Hexagonal Ta2VMn3 from first principles

This crystal was derived from Ta2VFe3 (P63/mmc; itself a constructed crystal) by replacing Fe by Mn.

VASP relaxed the cell in r2SCAN, with PBE PAW potentials (V_sv, Mn_pv, Ta_pv), a 500 eV cutoff, Gaussian smearing of 0.1 eV. A copy was also relaxed with PBEsol (GPAW) and the machine-learned potential MACE-MPA-0.

Computing times, on virtual CPUs of a shared Intel Xeon server
Method | k-points | One run
r2SCAN (VASP) | 8×8×4 | not given
PBEsol (GPAW) | 8×8×4 | 5.2 min on 8 CPUs
MACE-MPA-0 | n/a | under 1 s on 1 CPU
One run is the wall time to compute the 12-atom cell from scratch, at fixed geometry with those k-points, plus any analysis of its bands, orbitals and charges, which differs between methods.

r2SCAN tends to overstate a metal's moments. The formation energy's elemental references include antiferromagnetic fcc Mn. The density of states is a broadened average over interpolated bands, and can be 20% or more from the value at the Fermi level itself. The spins were started parallel, and another order may lie lower.

Formation energy (eV/atom): PBEsol gives −0.251, MACE-MPA-0 gives −0.314
Spin moment per atom (μB): PBEsol gives 0.23
Volume per atom (Å³): PBEsol gives 13.29, MACE-MPA-0 gives 13.57
Bulk modulus (GPa): MACE-MPA-0 gives 221
Density of states within 0.4 eV of E_F (states/eV per atom): PBEsol gives 1.33

At 0 K, MACE-MPA-0 finds no imaginary vibration in a supercell of 48 atoms.

data_Ta2VMn3
_symmetry_space_group_name_H-M 'P63/mmc'
_symmetry_Int_Tables_number 194
_cell_length_a 4.993
_cell_length_b 4.993
_cell_length_c 7.809
_cell_angle_alpha 90
_cell_angle_beta 90
_cell_angle_gamma 120
loop_
_atom_site_label
_atom_site_fract_x
_atom_site_fract_y
_atom_site_fract_z
V1 0 0 0
Mn1 0.3398 0.1699 0.25
Ta1 0.3333 0.6667 0.0605